Relaxed point defects in CuCd2AlS4 (Pmn21)

Each is one defect in a periodic cell, named by the atoms that it adds and removes. Nearby atoms may have rearranged, and its site needn't be the most stable one. Unless it was free, the lattice is the bulk crystal's, which may come from another functional.

One S vacancy (Al8Cd16Cu8S31, charge +2), relaxed in r2SCAN:
63
Lattice="7.8035 6.8515 -6.4768 7.8035 -6.8515 -6.4768 -7.8035 6.8515 -6.4768" pbc="T T T"
S 7.891 5.844 -18.466
Al 7.813 5.673 -16.22
S 5.877 4.664 -15.601
S 9.738 4.687 -15.562
S 3.866 7.845 -15.178
Al 4.607 0.824 -13.175
Cd 1.888 5.35 -13.241
Cd 5.851 4.721 -13.091
Cd 2.001 11.456 -13.07
Cu 7.718 1.076 -12.984
Al 11.625 1.147 -12.966
Cd 9.766 4.606 -13.011
Cu 0.051 7.877 -12.961
Al 3.941 8.027 -12.931
S 9.709 2.153 -12.317
S 2 9.024 -12.297
S 5.895 2.297 -12.223
S 3.922 -0.899 -12.023
S 11.726 -0.896 -12.025
S 7.817 5.835 -11.983
S 3.927 5.956 -12.006
S -0.119 5.819 -11.925
Cd -1.888 9.087 -9.86
Al 7.782 -1.152 -9.768
Cd -2.015 2.238 -9.754
Cd 9.728 2.215 -9.779
Cd 1.929 9.084 -9.755
Cu 3.914 -1.11 -9.715
Cu 11.724 -1.056 -9.74
Cd 5.876 2.235 -9.655
Al -0.028 5.694 -9.678
Al 7.814 5.679 -9.741
Cu 3.935 5.785 -9.712
S 5.884 -2.19 -9.102
S 9.724 -2.177 -9.13
Cd 1.832 2.265 -9.076
S 1.939 4.719 -9.071
S 5.885 4.69 -9.071
S 9.746 4.674 -9.105
S -1.939 4.671 -9.027
S -0.133 0.851 -8.777
S 7.815 0.871 -8.783
S -0.017 7.76 -8.792
S -3.854 7.869 -8.772
S 3.907 0.969 -8.731
S 3.876 7.854 -8.735
Cu 7.194 -6.074 -6.628
Cd 5.775 -2.228 -6.588
Cu 0.048 1.058 -6.475
Al 3.944 1.122 -6.465
Cd -1.951 4.512 -6.484
Cd 1.991 4.671 -6.484
Cd 5.865 4.66 -6.527
S 5.866 2.184 -5.897
S 5.708 -4.645 -5.806
S -1.928 2.12 -5.79
S 2.019 2.183 -5.82
S 3.887 -0.922 -5.548
S -0.027 5.844 -5.533
Cu 3.916 -1.078 -3.265
Cd -1.95 2.2 -3.252
Cd 1.9 2.215 -3.248
S 0.002 0.879 -2.3

One S vacancy (Al8Cd16Cu8S31, charge -2), relaxed in r2SCAN:
63
Lattice="7.8035 6.8515 -6.4768 7.8035 -6.8515 -6.4768 -7.8035 6.8515 -6.4768" pbc="T T T"
S 7.81 5.846 -18.471
Al 7.793 5.687 -16.213
S 5.884 4.636 -15.551
S 9.716 4.647 -15.579
S 3.946 7.883 -15.225
Cu 7.829 1.046 -13.031
Al 3.806 1.174 -12.969
Al 11.824 1.22 -12.975
Cd 5.675 4.605 -12.989
Cd 9.826 4.623 -13.019
Al 3.853 7.947 -12.968
Cd 1.937 11.401 -13.012
Cu -0.005 1.148 -12.907
S 5.799 2.13 -12.358
S 9.823 2.158 -12.375
S 1.855 8.904 -12.356
S 1.967 2.3 -12.338
Cd 1.093 5.341 -12.238
S 3.723 5.9 -12.052
S 11.818 -0.817 -11.967
S 7.762 5.759 -12.016
Cd -1.903 2.251 -9.879
Al 7.826 -1.186 -9.774
Cu 3.885 -1.084 -9.779
Cd 1.949 2.243 -9.819
Cd 5.809 2.21 -9.814
Cd 9.793 2.213 -9.837
Al 7.836 5.678 -9.753
Cd 1.943 9.023 -9.778
Cu 11.631 -1.097 -9.658
Al 0.274 5.511 -9.733
Cu -3.816 5.742 -9.744
Cu 3.924 5.737 -9.741
Cd -1.897 9.004 -9.731
S 5.866 -2.19 -9.224
S -1.815 4.672 -9.079
S 5.925 4.652 -9.071
S 9.769 4.664 -9.098
S 7.809 0.944 -8.967
S 9.687 -2.131 -8.946
S 0.002 0.892 -8.814
S 2.144 4.568 -8.774
S 0.049 7.656 -8.842
S 3.937 7.84 -8.753
S 3.884 0.972 -8.715
S -3.915 7.835 -8.75
Cd 6.299 -1.486 -6.704
Cu 7.658 0.838 -6.665
Cu -0.024 1.022 -6.497
Cd -1.964 4.611 -6.546
Cd 5.831 4.598 -6.515
Al 3.875 1.1 -6.45
Cd 2.094 4.573 -6.279
S 5.86 -4.475 -5.924
S -2.028 2.128 -5.842
S 5.836 2.114 -5.836
S 1.959 2.077 -5.732
S 3.979 -0.967 -5.577
S 0.028 5.823 -5.552
S -3.947 5.932 -5.608
Cd -1.889 2.2 -3.279
Cd 1.919 2.318 -3.154
S 0.016 0.85 -2.298

One S vacancy (Al8Cd16Cu8S31, charge +1, atomic moments summing to 0.5 μB), relaxed in r2SCAN:
63
Lattice="7.8035 6.8515 -6.4768 7.8035 -6.8515 -6.4768 -7.8035 6.8515 -6.4768" pbc="T T T"
Al 7.809 5.662 -16.219
S 5.874 4.656 -15.602
S 9.724 4.678 -15.539
S 3.864 7.848 -15.182
Al 4.987 0.574 -13.314
Cd 1.881 5.415 -13.235
Cd 5.837 4.689 -13.08
Cd 2.034 11.495 -13.074
Cu 7.676 1.066 -12.976
Al 11.625 1.147 -12.974
Cd 9.744 4.595 -12.993
Cu 0.057 7.877 -12.956
Al 3.953 8.048 -12.936
S 9.71 2.14 -12.317
S 2.006 9.039 -12.324
S 5.87 2.318 -12.211
S 7.814 -1.019 -11.979
S 3.857 -0.871 -11.983
S 11.735 -0.892 -12.025
S 7.801 5.848 -11.983
S 3.934 5.986 -12.004
S 0.072 12.68 -11.988
S -0.135 5.824 -11.908
Cd -2.009 2.227 -9.773
Cd 9.719 2.22 -9.777
Cd -1.943 9.053 -9.835
Cd 1.918 9.087 -9.781
Al 7.796 -1.15 -9.749
Cu 3.899 -1.116 -9.714
Cu 11.726 -1.061 -9.737
Cd 5.857 2.236 -9.695
Al -0.047 5.702 -9.66
Al 7.803 5.686 -9.74
Cu -3.867 5.804 -9.723
Cu 3.928 5.791 -9.712
S 5.889 -2.185 -9.088
S 9.726 -2.169 -9.103
S 1.93 4.724 -9.072
S 5.876 4.694 -9.064
S 9.738 4.681 -9.116
Cd 1.84 2.263 -9.034
S -1.941 4.636 -9.049
S -0.134 0.843 -8.786
S 7.804 0.881 -8.775
S -0.002 7.777 -8.795
S -3.893 7.884 -8.754
S 3.914 0.957 -8.719
S 3.873 7.866 -8.743
Cu 7.186 -6.094 -6.643
Cd 5.765 -2.225 -6.577
Cu 0.034 1.066 -6.483
Al 3.939 1.116 -6.461
Cd -1.998 4.589 -6.471
Cd 5.863 4.647 -6.525
Cd 2.001 4.674 -6.484
S 5.858 2.177 -5.88
S 5.709 -4.651 -5.825
S -1.924 2.166 -5.81
S 2.009 2.184 -5.849
S 3.874 -0.927 -5.541
Cd -1.953 2.212 -3.268
Cd 1.922 2.21 -3.247
S -0.017 0.884 -2.31

One S vacancy (Al8Cd16Cu8S31, charge -1, atomic moments summing to 0.5 μB), relaxed in r2SCAN:
63
Lattice="7.8035 6.8515 -6.4768 7.8035 -6.8515 -6.4768 -7.8035 6.8515 -6.4768" pbc="T T T"
S 7.807 5.858 -18.463
Al 7.796 5.692 -16.204
S 9.725 4.669 -15.555
S 5.875 4.661 -15.549
S 3.931 7.871 -15.218
Cu 7.815 1.048 -12.993
Al 3.812 1.196 -12.967
Al 11.792 1.196 -12.969
Cd 5.716 4.613 -12.987
Cd 9.84 4.615 -12.995
Al 3.87 7.961 -12.96
Cd 1.938 11.417 -13.002
Cu 0.008 1.145 -12.918
Cd 1.273 5.17 -12.633
S 5.802 2.141 -12.338
S 9.81 2.147 -12.337
S 1.955 2.334 -12.339
S 1.886 8.916 -12.326
S 3.854 -0.896 -12.069
S 3.739 5.901 -12.052
S 11.782 -0.869 -12.01
S 7.784 5.783 -12.01
Al 7.815 -1.197 -9.759
Cu 3.907 -1.075 -9.765
Cd -1.916 2.232 -9.838
Cd 1.936 2.203 -9.817
Cd 5.839 2.207 -9.794
Cd 9.762 2.204 -9.791
Al 0.143 5.629 -9.793
Cd 1.952 9.06 -9.754
Cu 11.638 -1.091 -9.699
Al 7.822 5.694 -9.745
Cu -3.86 5.759 -9.745
Cu 3.935 5.754 -9.739
Cd -1.925 9.04 -9.724
S 5.871 -2.167 -9.113
S -1.854 4.682 -9.106
S 5.909 4.657 -9.068
S 9.746 4.664 -9.086
S 2.026 4.619 -8.972
S 9.697 -2.136 -8.941
S 7.799 0.896 -8.875
S -0.003 0.895 -8.797
S 0.03 7.707 -8.832
S 3.89 0.994 -8.725
S -3.924 7.843 -8.744
S 3.931 7.845 -8.747
Cu 7.738 0.827 -6.58
Cd -1.982 4.631 -6.554
Cd 6.319 -1.783 -6.516
Cu -0.009 1.044 -6.481
Al 3.907 1.101 -6.464
Cd 5.859 4.574 -6.508
Cd 2.047 4.597 -6.448
S 5.852 -4.514 -5.891
S -2.017 2.15 -5.829
S 1.995 2.119 -5.774
S 5.877 2.073 -5.822
S 4.024 -0.968 -5.583
S 0.021 5.807 -5.535
Cd -1.903 2.236 -3.262
Cd 1.922 2.307 -3.201
S 0.013 0.875 -2.304

One Al vacancy (Al7Cd16Cu8S32, charge -3), relaxed in r2SCAN:
63
Lattice="7.8035 6.8515 -6.4768 7.8035 -6.8515 -6.4768 -7.8035 6.8515 -6.4768" pbc="T T T"
Al 7.803 5.714 -16.202
S 5.884 4.663 -15.577
S 9.723 4.665 -15.576
S 3.911 7.823 -15.197
Cu 7.797 1.117 -13.011
Al 3.876 1.155 -12.969
Al 11.73 1.154 -12.969
Cd 5.813 4.621 -13.034
Cd 9.797 4.622 -13.034
Cd 2.011 11.464 -12.97
Cd 1.837 4.696 -12.941
Al 3.912 7.988 -12.945
S 1.978 2.175 -12.303
S 5.793 2.182 -12.282
S 9.813 2.182 -12.285
S 1.991 9.017 -12.305
S 7.805 -1.007 -11.986
S 3.932 -0.896 -12.027
S 11.679 -0.897 -12.026
S 7.804 5.819 -11.988
S 3.919 5.936 -12.029
S 0.001 12.676 -11.988
S 0.002 5.869 -11.882
Al 7.804 -1.15 -9.752
Cu 3.91 -1.093 -9.73
Cu 11.7 -1.092 -9.73
Cd 5.828 2.225 -9.74
Cd 9.777 2.226 -9.743
Cd -1.958 2.349 -9.711
Cd 1.955 2.349 -9.711
Cu 3.918 5.735 -9.702
Al 7.803 5.701 -9.728
Cd -1.801 8.97 -9.717
Cd 1.8 8.972 -9.714
S 5.89 -2.17 -9.06
S 9.718 -2.17 -9.061
S -2.007 4.704 -9.109
S 2.006 4.704 -9.108
S 5.914 4.68 -9.049
S 9.691 4.679 -9.048
S -0.002 0.914 -8.824
S 7.803 0.921 -8.834
S 3.89 0.971 -8.72
S -0.001 7.674 -8.749
S -3.914 7.871 -8.741
S 3.914 7.872 -8.741
Cd -1.942 4.654 -6.682
Cd 1.947 4.652 -6.679
Cu 7.803 -5.774 -6.48
Cd 5.969 -2.154 -6.462
Cu 7.81 0.959 -6.515
Cu 0 1.064 -6.512
Al 3.891 1.136 -6.469
Cd 5.796 4.611 -6.495
S 5.825 -4.677 -5.828
S -1.975 2.179 -5.822
S 1.975 2.178 -5.82
S 5.813 2.164 -5.83
S 3.886 -0.915 -5.55
Cd -1.948 2.24 -3.283
Cd 1.946 2.239 -3.282
Cu 3.88 -1.12 -3.219
S -0.001 0.906 -2.324

One Al vacancy (Al7Cd16Cu8S32, charge -2, atomic moments summing to 0.8 μB), relaxed in r2SCAN:
63
Lattice="7.8035 6.8515 -6.4768 7.8035 -6.8515 -6.4768 -7.8035 6.8515 -6.4768" pbc="T T T"
Al 7.803 5.713 -16.206
S 5.884 4.661 -15.578
S 9.723 4.663 -15.578
S 3.917 7.832 -15.202
Al 3.87 1.149 -12.969
Cu 7.8 1.098 -13.004
Al 11.736 1.149 -12.97
Cd 5.819 4.622 -13.037
Cd 9.79 4.623 -13.037
Cd 2.001 11.46 -12.964
Cd 1.833 4.7 -12.942
Al 3.918 7.993 -12.949
S 1.977 2.183 -12.31
S 5.797 2.175 -12.299
S 9.809 2.175 -12.3
S 1.989 9.007 -12.305
S 7.804 -1.017 -11.973
S 3.925 -0.901 -12.027
S 11.684 -0.9 -12.027
S 7.804 5.825 -11.991
S 3.92 5.938 -12.033
S 0 12.683 -11.989
S 0.001 5.867 -11.851
Cd 9.776 2.214 -9.751
Al 7.804 -1.155 -9.734
Cu 3.906 -1.088 -9.726
Cu 11.703 -1.089 -9.726
Cd 5.83 2.214 -9.749
Cd -1.948 2.333 -9.727
Cd 1.946 2.334 -9.726
Cu 3.93 5.732 -9.697
Al 7.803 5.714 -9.735
Cd -1.817 8.982 -9.725
Cd 1.814 8.984 -9.723
S 5.885 -2.165 -9.055
S 9.723 -2.165 -9.055
S -2.029 4.699 -9.102
S 2.03 4.699 -9.101
S 5.914 4.673 -9.051
S 9.693 4.673 -9.051
S -0.001 0.916 -8.823
S 7.803 0.919 -8.826
S 3.884 0.98 -8.724
S -0.002 7.694 -8.738
S -3.919 7.875 -8.744
S 3.917 7.875 -8.744
Cd -1.948 4.653 -6.661
Cd 1.952 4.653 -6.66
Cu 7.803 -5.769 -6.479
Cd 5.971 -2.15 -6.465
Cu 7.809 0.942 -6.504
Cu 0 1.067 -6.513
Al 3.885 1.142 -6.472
Cd 5.804 4.609 -6.488
S 5.826 -4.668 -5.834
S -1.971 2.185 -5.826
S 1.971 2.185 -5.827
S 5.815 2.155 -5.83
S 3.885 -0.913 -5.555
Cd -1.94 2.249 -3.289
Cd 1.938 2.249 -3.289
Cu 3.873 -1.121 -3.217
S -0.001 0.911 -2.323

One interstitial S atom (Al8Cd16Cu8S33, charge -2), loosely relaxed in r2SCAN:
65
Lattice="7.8035 6.8515 -6.4768 7.8035 -6.8515 -6.4768 -7.8035 6.8515 -6.4768" pbc="T T T"
Cu 3.901 5.799 -16.169
Al 7.739 5.696 -16.142
S 9.704 4.698 -15.535
S 5.84 4.691 -15.432
S 3.899 7.95 -15.278
Cu 8.16 0.83 -13.098
Al 11.704 1.12 -12.972
Cd 9.733 4.628 -12.991
Cu 0.026 7.947 -12.956
Al 3.9 8.201 -13.03
Cd 1.97 11.713 -12.987
Cd 2.039 4.44 -12.829
Cd 5.761 4.44 -12.829
Al 3.901 1.431 -12.745
S 1.525 1.854 -12.534
S 6.277 1.853 -12.533
S 1.961 9.213 -12.394
S 9.839 2.173 -12.297
S 3.901 6.242 -12.087
S 11.705 -0.93 -12.016
S 3.9 -0.754 -11.956
S 0.058 5.832 -12.005
S 7.743 5.832 -12.004
S -0.138 12.566 -11.917
S 3.901 3.273 -11.365
Cd 1.926 2.169 -9.977
Cd 5.874 2.167 -9.976
Cd 2.01 9.118 -9.858
Cd -1.895 2.283 -9.751
Cd 9.694 2.283 -9.751
Al 0.041 5.703 -9.753
Cu 3.902 5.735 -9.809
Al 7.76 5.702 -9.752
Al 7.865 -1.155 -9.665
Cu 3.901 -1.01 -9.671
Cu -3.903 5.892 -9.652
Cd -1.922 9.082 -9.631
S 5.901 -2.153 -9.058
S -1.911 4.751 -9.067
S 9.712 4.751 -9.067
S 9.765 -2.16 -8.954
S 1.889 4.649 -9.032
S 5.912 4.647 -9.032
S 0.121 7.76 -8.9
S 0.012 0.92 -8.786
S 7.79 0.92 -8.784
S 3.899 7.841 -8.749
S 3.9 1.032 -8.647
S -3.904 7.95 -8.592
Cu 7.445 -6.018 -6.621
Cd 5.872 -2.222 -6.514
Cu -0.026 1.096 -6.48
Cd 2.035 4.495 -6.53
Cd 5.768 4.494 -6.53
Cd -1.973 4.862 -6.51
Al 3.901 1.083 -6.425
S -1.964 2.361 -5.918
S 5.765 -4.678 -5.82
S 1.986 2.091 -5.727
S 5.817 2.091 -5.727
S 3.9 -0.971 -5.498
S 0.135 5.713 -5.439
Cd -2.015 2.267 -3.382
Cd 1.917 2.232 -3.155
S -0.126 0.909 -2.424

One interstitial S atom (Al8Cd16Cu8S33, charge -1, atomic moments summing to 0.8 μB), relaxed in r2SCAN:
65
Lattice="7.8035 6.8515 -6.4768 7.8035 -6.8515 -6.4768 -7.8035 6.8515 -6.4768" pbc="T T T"
Al 7.751 5.703 -16.15
Cu 3.901 5.802 -16.185
S 5.845 4.695 -15.463
S 9.707 4.701 -15.54
S 3.899 7.926 -15.255
Cu 8.163 0.87 -13.081
Al 11.704 1.129 -12.966
Cd 9.749 4.654 -12.998
Al 3.9 8.155 -13.008
Cd 1.979 11.641 -12.988
Cd 2.018 4.494 -12.877
Cd 5.784 4.492 -12.876
Cu 0.015 7.945 -12.947
Al 3.901 1.343 -12.809
S 1.505 1.921 -12.497
S 6.297 1.92 -12.495
S 1.964 9.161 -12.363
S 9.851 2.198 -12.285
S 3.901 6.17 -12.077
S 11.705 -0.923 -12.026
S 3.9 -0.784 -11.967
S 0.041 5.84 -11.991
S 7.76 5.84 -11.991
S -0.101 12.596 -11.932
S 3.901 3.132 -11.461
Cd 1.918 2.165 -9.916
Cd 5.882 2.163 -9.915
Cu 3.902 5.781 -9.786
Cd 1.989 9.116 -9.826
Al 7.853 -1.149 -9.673
Cu 3.901 -1.013 -9.673
Cd -1.909 2.271 -9.738
Cd 9.708 2.272 -9.738
Al 0.033 5.693 -9.744
Al 7.767 5.693 -9.744
Cu -3.902 5.863 -9.66
Cd -1.93 9.093 -9.661
S 5.897 -2.151 -9.063
S -1.913 4.735 -9.063
S 1.912 4.653 -9.06
S 5.889 4.651 -9.06
S 9.714 4.736 -9.063
S 9.759 -2.157 -8.986
S 0.087 7.755 -8.873
S 0.003 0.917 -8.776
S 7.799 0.916 -8.775
S 3.9 7.857 -8.74
S 3.9 1.031 -8.649
S -3.903 7.932 -8.618
Cu 7.443 -5.98 -6.604
Cd 5.857 -2.197 -6.521
Cu -0.017 1.094 -6.47
Cd 2.022 4.525 -6.543
Cd 5.781 4.525 -6.543
Cd -1.981 4.79 -6.511
Al 3.9 1.107 -6.424
S -1.966 2.31 -5.887
S 5.753 -4.653 -5.808
S 1.98 2.119 -5.744
S 5.821 2.12 -5.745
S 3.901 -0.944 -5.496
S 0.099 5.744 -5.455
Cd -1.995 2.265 -3.35
Cd 1.926 2.241 -3.183
S -0.092 0.904 -2.397

One interstitial Cd atom (Al8Cd17Cu8S32, charge +2), loosely relaxed in r2SCAN:
65
Lattice="7.8035 6.8515 -6.4768 7.8035 -6.8515 -6.4768 -7.8035 6.8515 -6.4768" pbc="T T T"
Al 7.752 5.747 -16.201
S 5.87 4.658 -15.563
S 9.724 4.893 -15.447
S 3.864 7.82 -15.265
Cd 1.922 4.465 -13.103
Cd 6.011 4.468 -13.056
Cu 7.835 1.033 -13.038
Al 3.911 1.095 -12.975
Al 3.965 8.009 -13.046
Cd 1.95 11.483 -13.011
Al 11.704 1.112 -12.949
Cd 9.795 4.653 -12.894
S 9.783 2.161 -12.359
S 1.984 2.097 -12.308
S 5.857 2.08 -12.323
S 3.983 5.879 -12.175
S 2.026 8.948 -12.219
S 11.696 -0.938 -12.051
S 3.877 -0.944 -12.018
S 7.791 5.848 -11.964
S -0.01 12.657 -11.971
S -0.051 5.735 -11.939
Cd 2.051 6.723 -10.622
Cu 4.488 6.035 -9.934
Cu 11.7 -1.12 -9.75
Cd 1.923 2.144 -9.78
Cd -1.977 2.178 -9.804
Cd 5.899 2.169 -9.789
Cd 9.705 2.188 -9.806
Cd -1.945 9.063 -9.79
Al 7.807 -1.158 -9.743
Cu 3.946 -1.023 -9.728
Al 7.844 5.692 -9.716
Al -0.313 5.54 -9.641
Cd 1.939 9.415 -9.584
S 5.879 -2.183 -9.111
S 9.724 -2.201 -9.116
S 9.717 4.624 -9.059
S -2.185 4.593 -9.008
S 1.659 4.589 -9.041
S 5.964 4.622 -9.049
S 0.02 7.689 -8.87
S -0.049 0.931 -8.791
S 7.814 0.872 -8.771
S 3.894 7.914 -8.772
S 3.919 1.039 -8.741
S -3.892 7.862 -8.745
Cd 5.732 -2.3 -6.605
Cu 7.806 -5.833 -6.495
Cu 7.775 0.998 -6.485
Cu 0.033 1.056 -6.503
Al 3.923 1.147 -6.495
Cd -1.982 4.599 -6.46
Cd 1.957 4.593 -6.497
Cd 5.83 4.594 -6.501
S 5.829 -4.722 -5.867
S -1.946 2.138 -5.85
S 1.992 2.144 -5.85
S 5.854 2.144 -5.841
S 3.948 -0.897 -5.539
S -0.003 5.831 -5.516
Cu 3.783 -1.045 -3.258
Cd -1.854 2.23 -3.324
Cd 1.941 2.189 -3.317
S 0.015 0.887 -2.31

One interstitial Cd atom (Al8Cd17Cu8S32, charge +1, atomic moments summing to 0.6 μB), relaxed in r2SCAN:
65
Lattice="7.8035 6.8515 -6.4768 7.8035 -6.8515 -6.4768 -7.8035 6.8515 -6.4768" pbc="T T T"
Al 7.776 5.683 -16.235
S 5.861 4.645 -15.617
S 9.705 4.704 -15.53
S 3.868 7.831 -15.263
Cd 6.033 4.482 -13.112
Cd 1.966 11.468 -13.052
Cu 7.789 1.041 -12.966
Al 3.892 1.124 -12.977
Cd 1.955 4.577 -13.046
Cd 9.805 4.605 -12.979
Al 3.936 8.028 -13.035
Al 11.742 1.129 -12.921
Cu 0.03 7.869 -12.943
S 5.818 2.118 -12.299
S 9.788 2.137 -12.345
S 1.979 2.163 -12.323
S 2.002 9.018 -12.344
S 4.094 5.908 -12.177
S 11.708 -0.94 -12.051
S 7.788 -1.018 -11.959
S 3.862 -0.911 -12.027
S 7.833 5.837 -11.994
S 0.017 12.69 -12
S -0.058 5.774 -11.941
Cd 2.239 6.433 -10.383
Cu 4.781 6.203 -9.94
Cd 1.884 2.082 -9.807
Cd -1.949 2.191 -9.754
Cd 5.859 2.162 -9.776
Cd 9.704 2.198 -9.795
Cd -1.994 9.055 -9.815
Cu 3.874 -1.07 -9.735
Al 7.785 -1.139 -9.716
Cu 11.692 -1.1 -9.749
Al -0.345 5.613 -9.655
Al 7.878 5.691 -9.746
Cd 1.835 9.169 -9.734
S 5.858 -2.161 -9.099
S 9.711 -2.169 -9.078
S 9.744 4.643 -9.106
S -2.216 4.62 -9.034
S 6.02 4.61 -9.041
S 1.459 4.433 -8.923
S -0.05 0.849 -8.786
S 7.796 0.893 -8.766
S -0.128 7.703 -8.765
S 3.884 1.006 -8.749
S -3.935 7.869 -8.746
S 3.981 7.968 -8.713
Cd 5.788 -2.283 -6.577
Cu 7.812 -5.789 -6.513
Cu 0.02 1.059 -6.502
Al 3.9 1.143 -6.502
Cd -1.995 4.645 -6.494
Cd 5.856 4.604 -6.491
Cd 1.95 4.596 -6.439
S 5.836 2.143 -5.866
S -1.954 2.175 -5.878
S 5.852 -4.706 -5.809
S 1.98 2.14 -5.826
S 3.919 -0.906 -5.58
Cd -1.837 2.279 -3.351
Cu 3.786 -1.018 -3.306
Cd 1.922 2.227 -3.294
S 0.009 0.889 -2.328

One interstitial Al atom (Al9Cd16Cu8S32, charge +3), loosely relaxed in r2SCAN:
65
Lattice="7.8035 6.8515 -6.4768 7.8035 -6.8515 -6.4768 -7.8035 6.8515 -6.4768" pbc="T T T"
S 7.795 5.865 -18.405
Al 7.736 5.641 -16.165
S 5.806 4.632 -15.531
S 9.671 4.679 -15.492
S 3.865 7.87 -15.133
Cd 2.01 6.221 -14.052
Cu 7.807 1.108 -12.988
Al 11.673 1.132 -12.993
Cd 5.892 4.524 -13.015
Cu 0.073 7.806 -12.993
Cd 1.92 11.505 -12.994
Al 3.914 1.189 -12.908
Cd 9.773 4.646 -12.947
Al 3.955 8.126 -12.865
S 9.766 2.158 -12.332
S 1.974 9.011 -12.27
S 5.848 2.135 -12.247
S 2.002 2.366 -12.19
S 11.771 -0.909 -12.054
S 3.803 5.852 -12.074
S 3.82 -0.865 -11.998
S 0.136 5.65 -11.939
S 7.753 5.809 -11.937
Al 2.05 4.496 -11.439
Al 7.696 -1.239 -9.905
Cu 11.752 -1.041 -9.764
Cd -1.921 2.214 -9.813
Cd 9.715 2.266 -9.824
Cd -1.983 9.042 -9.756
Cu 3.816 -1.124 -9.725
Cd 5.835 2.236 -9.725
Al 7.76 5.676 -9.688
Cd 1.903 9.107 -9.704
Cd 1.895 1.852 -9.621
Al -0.114 5.698 -9.622
Cu 3.877 5.712 -9.643
S 9.63 -2.301 -9.361
S 1.856 4.539 -9.159
S 5.815 -2.202 -9.122
S -2.003 4.636 -9.065
S 5.837 4.652 -9.037
S 9.683 4.66 -9.044
S 7.812 0.801 -8.853
S -0.025 7.748 -8.796
S 3.854 7.818 -8.766
S -0.144 0.825 -8.712
S 3.977 0.92 -8.691
S -3.905 7.831 -8.665
Cd 5.806 -2.267 -6.602
Cd -2.102 4.62 -6.522
Cd 5.894 4.563 -6.491
Cu 7.701 -5.785 -6.428
Cu -0.002 1.017 -6.435
Al 3.963 1.077 -6.446
Cd 2.003 4.538 -6.133
S 5.779 -4.679 -5.843
S 2.007 2.069 -5.832
S 5.909 2.084 -5.824
S -1.931 2.171 -5.762
S -0.078 5.837 -5.657
S 3.958 -0.959 -5.5
Cd 1.91 2.013 -3.272
Cu 3.836 -1.083 -3.202
Cd -1.933 2.181 -3.205
S -0.031 0.853 -2.228

One interstitial Al atom (Al9Cd16Cu8S32, charge +2, atomic moments summing to 0.6 μB), loosely relaxed in r2SCAN:
65
Lattice="7.8035 6.8515 -6.4768 7.8035 -6.8515 -6.4768 -7.8035 6.8515 -6.4768" pbc="T T T"
S 7.816 5.891 -18.398
Al 7.76 5.655 -16.161
S 5.828 4.636 -15.527
S 9.681 4.665 -15.489
S 3.864 7.813 -15.119
Cd 2.016 5.953 -14.113
Cu 7.791 1.157 -12.972
Al 11.693 1.163 -12.951
Cd 5.864 4.58 -12.998
Cu 0.074 7.775 -13.008
Cd 1.926 11.482 -12.975
Cu -0.03 1.126 -12.88
Al 3.872 1.22 -12.921
Cd 9.778 4.622 -12.943
Al 3.909 8.015 -12.843
S 5.811 2.171 -12.269
S 9.771 2.155 -12.278
S 1.956 8.994 -12.282
S 1.985 2.414 -12.212
S 11.789 -0.897 -12.069
S 3.797 -0.834 -11.995
S 7.784 5.801 -11.915
S 0.002 5.727 -11.844
S 3.97 5.912 -11.823
Al 2.026 4.656 -11.635
Al 7.673 -1.24 -9.971
Cu 11.729 -1.073 -9.76
Cd -1.955 2.199 -9.769
Cd 9.721 2.23 -9.757
Cd -1.983 9.038 -9.761
S 9.631 -2.358 -9.671
Cu 3.828 -1.132 -9.723
Cd 5.862 2.199 -9.743
Al 7.784 5.657 -9.665
Cd 1.889 9.089 -9.73
Cd 1.896 1.974 -9.63
Al -0.133 5.694 -9.573
Cu 4.015 5.773 -9.497
S 1.889 4.591 -9.272
S 5.825 -2.219 -9.126
S -2.023 4.621 -9.02
S 5.905 4.599 -8.976
S 9.714 4.651 -9.034
S 7.815 0.757 -8.858
S -0.033 7.765 -8.768
S -0.113 0.84 -8.725
S 3.961 0.928 -8.724
S -3.918 7.836 -8.681
S 3.852 7.882 -8.711
Cd 5.824 -2.255 -6.595
Al 3.951 1.08 -6.481
Cd -2.159 4.589 -6.494
Cu -0.059 1.001 -6.44
Cd 5.92 4.555 -6.443
Cd 1.979 4.557 -6.087
S 1.984 2.055 -5.913
S 5.804 -4.664 -5.814
S 5.892 2.077 -5.828
S -1.978 2.151 -5.768
S -0.139 5.868 -5.719
S 3.949 -0.952 -5.52
Cd 1.888 1.951 -3.351
Cu 3.856 -1.086 -3.221
Cd -1.927 2.16 -3.224
S -0.029 0.84 -2.215
